Relaxed surfaces of SePbO4 (I41/a)

Miller indices refer to the conventional cell with roughly a = 5.3 Å, c = 12.0 Å. A slab's termination, or an adsorbate's site, needn't be the most stable one. Unless it was free, the lattice is the bulk crystal's, which may come from another functional.

A (001) slab (16 O, 4 Pb and 4 Se atoms), relaxed in r2SCAN:
24
Lattice="5.2711 0 0 0 5.2711 0 0 0 25.5487" pbc="T T F"
O 4.09 3.26 7.277
O 1.181 4.646 7.277
Pb 2.636 1.318 8.218
Se 0 3.953 8.169
O 0.688 2.749 9.11
O 4.583 5.157 9.11
O 3.253 2.704 10.298
O 2.018 5.203 10.298
Pb 0 1.318 11.215
Se 2.636 3.953 11.198
O 1.406 3.352 12.114
O 3.865 4.555 12.114
O 1.406 0.716 13.435
O 3.865 1.92 13.435
Pb 0 3.953 14.334
Se 2.636 1.318 14.35
O 3.253 0.068 15.251
O 2.018 2.567 15.251
O 0.688 0.114 16.438
O 4.583 2.522 16.438
Pb 2.636 3.953 17.331
Se 0 1.318 17.379
O 4.09 0.625 18.272
O 1.181 2.011 18.272

A (101) slab (24 O, 6 Pb and 6 Se atoms), relaxed in r2SCAN with the first 12 atoms held:
36
Lattice="5.2711 0 0 -2.6355 6.7369 0 0 0 27.7602" pbc="T T F"
Pb -1.318 5.07 12.061
O -0.089 0.587 12.347
O 3.335 2.509 12.5
O 0.7 3.679 12.998
Se 3.953 1.186 13.274
O 2.724 0.103 13.485
O 2.547 5.123 14.275
Se 1.318 4.039 14.486
O 4.571 1.547 14.763
O 1.936 2.717 15.26
O 0.089 4.639 15.413
Pb 1.318 0.155 15.699
O -0.494 2.198 7.258
Pb 1.231 0.244 7.424
O 3.364 4.495 7.566
O 0.707 5.865 8.14
Se 3.807 3.073 8.242
O 2.413 2.157 8.52
O 0.08 0.279 9.472
Se 1.333 6.073 9.637
O -0.777 3.332 9.735
O 1.864 4.709 10.395
O 2.829 0.024 10.601
Pb 1.277 2.253 10.79
Pb 3.994 2.972 16.97
O 2.442 5.202 17.159
O 3.407 0.517 17.366
O 0.777 1.893 18.025
Se 1.302 5.889 18.123
O -0.08 4.946 18.288
O 2.858 3.069 19.24
Se 1.464 2.153 19.519
O 1.929 6.098 19.62
O 1.907 0.73 20.194
Pb -1.231 4.982 20.337
O 0.494 3.028 20.502

A (112) slab (32 O, 8 Pb and 8 Se atoms), relaxed in r2SCAN:
48
Lattice="7.2341 0 0 0 7.4544 0 0 0 27.1844" pbc="T T F"
O 1.563 0.471 7.211
O 4.806 0.241 7.983
O 6.788 5.881 8.178
Se 1.713 0.915 8.739
O 4.281 5.122 8.704
Pb 5.159 2.48 8.824
Se 5.357 6.377 8.798
O 2.782 2.184 8.943
Pb 1.634 4.855 8.917
O 0.297 1.475 9.43
O 2.17 7.062 9.71
O 5.494 6.852 10.395
O 7.042 4.212 10.458
O 4.881 2.346 11.24
O 2.874 4.125 11.158
Pb 7.175 0.925 11.926
O 2.454 1.486 11.867
Se 3.445 2.8 11.961
Se 7.12 4.648 12.047
Pb 3.547 6.527 11.984
O 0.887 5.957 12.153
O 5.646 5.065 12.665
O 0.426 3.329 12.885
O 3.625 3.193 13.547
O 5.082 0.534 13.637
O 1.047 0.399 14.299
O 3.061 6.116 14.519
O 0.586 5.224 15.031
Se 1.587 6.534 15.138
Se 5.262 0.927 15.223
Pb 5.16 4.654 15.2
O 6.253 2.241 15.318
Pb 1.532 2.802 15.258
O 3.826 1.382 15.945
O 5.833 7.056 16.027
O 1.665 6.969 16.726
O 3.213 4.33 16.789
O 6.537 4.12 17.474
O 1.176 2.253 17.754
O 5.925 1.543 18.242
Pb 7.073 6.326 18.268
Pb 3.548 1.247 18.36
Se 6.994 2.812 18.445
Se 3.35 4.804 18.387
O 4.426 6.059 18.481
O 1.919 5.3 19.007
O 3.901 3.486 19.201
O 7.144 3.256 19.973

A (114) slab (40 O, 10 Pb and 10 Se atoms), relaxed in r2SCAN with the first 28 atoms held:
60
Lattice="7.4544 0 0 3.7272 9.6958 0 0 0 28.2216" pbc="T T F"
O 4.227 1.838 11.478
O 8.944 6.589 11.558
O 5.965 8.17 11.897
O 6.955 3.226 11.977
O 4.102 5.925 12.111
O 1.364 0.98 12.191
Se 4.659 9.087 12.323
Pb 8.386 9.087 12.323
Pb 2.795 2.807 13.515
Se 6.523 2.807 13.515
O 6.091 1.218 13.647
O 7.08 5.969 13.727
O 5.216 3.723 13.942
O 4.227 8.668 13.862
O 2.238 5.305 14.28
O 3.227 0.36 14.36
O 7.829 3.059 14.494
O 8.818 7.811 14.574
Pb 4.659 6.222 14.707
Se 8.386 6.222 14.707
Se 6.523 9.637 15.898
Pb 10.25 9.637 15.898
O 6.091 8.048 16.031
O 3.353 3.103 16.111
O 7.954 5.802 16.245
O 1.489 0.858 16.325
O 5.965 2.439 16.663
O 3.227 7.191 16.743
O 7.344 8.758 7.312
Se 6.742 8.481 8.775
O 3.568 1.986 8.935
Pb 10.251 8.6 8.946
O 6.238 6.939 9.014
O 5.412 9.454 9.167
O 6.137 1.342 9.577
O 3.198 6.24 9.585
Pb 1.381 2.048 9.921
O 5.237 3.853 9.852
O 8.006 8.786 9.866
Se 4.816 2.28 9.969
O 2.375 4.118 11.138
Pb 6.39 5.622 11.118
Se 2.794 5.719 11.091
O 10.81 8.838 11.323
O 4.099 0.19 16.898
Se 4.66 3.309 17.131
Pb 8.518 3.406 17.104
O 5.079 4.91 17.084
Se 2.639 6.748 18.253
Pb 6.073 6.981 18.3
O 6.903 0.243 18.355
O 2.218 5.175 18.37
O 4.256 2.788 18.636
O 8.772 7.686 18.645
O 5.77 9.27 19.055
O 1.217 2.089 19.208
Pb 4.658 0.429 19.276
O 3.887 7.043 19.286
Se 0.712 0.547 19.446
O 0.11 0.271 20.91
